Relaxed crystal structures

Li3BrCl2 (P-3m1), relaxed in r2SCAN:
{"group": "P-3m1", "cell": {"a": 3.711, "c": 9.074}, "sites": [["Li", "1a", 0, 0, 0], ["Li", "2d", "1/3", "2/3", 0.3215], ["Br", "1b", 0, 0, 0.5], ["Cl", "2d", "1/3", "2/3", 0.8391]]}

Li2AgBr3 (P-3m1), relaxed in r2SCAN:
{"group": "P-3m1", "cell": {"a": 3.951, "c": 9.763}, "sites": [["Ag", "1a", 0, 0, 0], ["Li", "2d", "1/3", "2/3", 0.3398], ["Br", "1b", 0, 0, 0.5], ["Br", "2d", "1/3", "2/3", 0.8195]]}

Li2AgBr2Cl (P-3m1), relaxed in r2SCAN:
{"group": "P-3m1", "cell": {"a": 3.863, "c": 9.64}, "sites": [["Ag", "1a", 0, 0, 0], ["Li", "2d", "1/3", "2/3", 0.3515], ["Cl", "1b", 0, 0, 0.5], ["Br", "2d", "1/3", "2/3", 0.8119]]}

Li2AgCl3 (P-3m1), relaxed in r2SCAN:
{"group": "P-3m1", "cell": {"a": 3.698, "c": 9.322}, "sites": [["Ag", "1a", 0, 0, 0], ["Li", "2d", "1/3", "2/3", 0.343], ["Cl", "1b", 0, 0, 0.5], ["Cl", "2d", "1/3", "2/3", 0.8117]]}

Li3Tl2Pb (P-3m1), relaxed in r2SCAN:
{"group": "P-3m1", "cell": {"a": 4.935, "c": 6.027}, "sites": [["Li", "1a", 0, 0, 0], ["Li", "2d", "1/3", "2/3", 0.3403], ["Pb", "1b", 0, 0, 0.5], ["Tl", "2d", "1/3", "2/3", 0.8367]]}

Li2LaSe2I (P-3m1), relaxed in r2SCAN:
{"group": "P-3m1", "cell": {"a": 4.29, "c": 10}, "sites": [["La", "1a", 0, 0, 0], ["Li", "2d", "1/3", "2/3", 0.3267], ["I", "1b", 0, 0, 0.5], ["Se", "2d", "1/3", "2/3", 0.8304]]}

Li2BiSe2Br (P-3m1), relaxed in PBEsol:
{"group": "P-3m1", "cell": {"a": 4.03, "c": 9.62}, "sites": [["Bi", "1a", 0, 0, 0], ["Li", "2d", "1/3", "2/3", 0.3439], ["Br", "1b", 0, 0, 0.5], ["Se", "2d", "1/3", "2/3", 0.8173]]}

Li2BiSe2Br (P-3m1), relaxed in r2SCAN:
{"group": "P-3m1", "cell": {"a": 4.072, "c": 9.768}, "sites": [["Bi", "1a", 0, 0, 0], ["Li", "2d", "1/3", "2/3", 0.3433], ["Br", "1b", 0, 0, 0.5], ["Se", "2d", "1/3", "2/3", 0.8202]]}

Li2BiSe2Br (R3m), relaxed in r2SCAN:
{"group": "R3m", "cell": {"a": 4.172, "c": 31.239}, "sites": [["Bi", "3a", 0, 0, 0], ["Se", "3a", 0, 0, 0.393], ["Li", "3a", 0, 0, 0.7601], ["Br", "3a", 0, 0, 0.8406], ["Li", "3a", 0, 0, 0.5328], ["Se", "3a", 0, 0, 0.6164]]}

Li2BiSe2Br (R3m), relaxed in r2SCAN:
{"group": "R3m", "cell": {"a": 4.151, "c": 61.577}, "sites": [["Bi", "3a", 0, 0, 0], ["Se", "3a", 0, 0, 0.6968], ["Li", "3a", 0, 0, 0.3812], ["Br", "3a", 0, 0, 0.4216], ["Li", "3a", 0, 0, 0.7689], ["Br", "3a", 0, 0, 0.8097], ["Li", "3a", 0, 0, 0.4902], ["Se", "3a", 0, 0, 0.5322], ["Bi", "3a", 0, 0, 0.2246], ["Se", "3a", 0, 0, 0.9214], ["Li", "3a", 0, 0, 0.607], ["Se", "3a", 0, 0, 0.3069]]}
